Relaxed structures from a DFT study of the aqueous equilibrium [AgI2(H2O)]⁻ + I⁻ ⇌ [AgI3]²⁻ + H2O

They can include metastable forms and fragments. Learned potentials proposed many of the starting structures.

A dissolved species (1 Ag and 3 I atoms, charge -2, singlet), relaxed in B3LYP-D4 in a continuum of water:
4
pbc="F F F"
Ag 0.005 0.005 0.004
I 0.266 -1.709 2.26
I 0.038 2.829 0.322
I -0.309 -1.125 -2.586

A dissolved species with 12 outer waters (1 Ag, 24 H, 3 I and 12 O atoms, charge -2, singlet), relaxed in B3LYP-D4 in a continuum of water:
40
pbc="F F F"
Ag 2.243 0.408 1.91
I 2.931 -1.103 4.234
I 0.858 2.822 2.388
I 3.046 -0.561 -0.636
O 0.207 4.155 -0.914
H 0.341 3.296 -1.386
H 0.421 3.935 0.014
O -3.729 2.165 -1.31
H -3.981 2.091 -2.243
H -3.307 3.058 -1.226
O -0.064 -0.275 -4.079
H 0.14 0.481 -3.488
H -0.226 -0.999 -3.448
O -1.418 -0.071 1.968
H -0.71 0.534 2.252
H -0.986 -0.946 1.82
O -0.513 -2.583 1.228
H -0.512 -2.402 0.259
H 0.405 -2.892 1.417
O 2.121 -3.403 1.585
H 2.406 -2.911 2.381
H 2.494 -2.881 0.85
O 0.443 1.655 -2.04
H -0.29 1.259 -1.498
H 1.251 1.241 -1.687
O -0.374 -1.798 -1.469
H 0.552 -1.511 -1.36
H -0.899 -0.982 -1.288
O -1.63 0.52 -0.714
H -1.616 0.396 0.266
H -2.43 1.061 -0.927
O -2.396 -4.449 1.967
H -2.191 -5.264 1.485
H -1.705 -3.806 1.675
O -2.494 4.569 -0.921
H -1.509 4.444 -0.94
H -2.676 5.243 -1.593
O 5.653 -1.615 1.834
H 5.026 -1.514 2.577
H 5.119 -1.368 1.059

A dissolved species with 12 outer waters (1 Ag, 26 H, 3 I and 13 O atoms, charge -2, singlet), relaxed in B3LYP-D4 in a continuum of water:
43
pbc="F F F"
Ag -2.027 -0.241 -1.016
I -2.725 -0.257 1.794
I 0.078 1.466 -2.106
I -4.179 -0.489 -2.886
O -0.822 -2.571 -1.138
H 0.04 -2.377 -1.579
H -0.603 -2.763 -0.195
O -2.429 -4.444 -2.307
H -1.996 -5.301 -2.182
H -1.819 -3.791 -1.882
O -4.25 4.826 2.654
H -3.797 4.691 3.499
H -3.774 4.237 2.021
O 3.513 1.283 -0.876
H 2.607 1.446 -1.206
H 3.554 1.769 -0.037
O -0.241 3.692 0.794
H -0.058 3.358 -0.105
H 0.121 2.989 1.364
O 0.693 0.886 1.527
H -0.232 0.633 1.728
H 0.704 0.933 0.552
O 1.523 -1.875 -2.413
H 2.22 -1.782 -1.717
H 1.243 -0.956 -2.58
O -0.345 -2.999 1.555
H 0.505 -2.529 1.73
H -1.027 -2.368 1.851
O -2.958 3.2 0.821
H -1.992 3.413 0.818
H -2.992 2.273 1.131
O 1.963 -1.514 1.891
H 1.558 -0.61 1.851
H 2.442 -1.553 2.733
O 5.81 -2.815 -0.433
H 6.431 -2.286 0.09
H 4.969 -2.296 -0.421
O 3.418 -1.454 -0.452
H 3.518 -0.48 -0.581
H 2.945 -1.537 0.41
O -3.993 3.035 -1.789
H -3.99 2.089 -2.027
H -3.603 3.068 -0.887
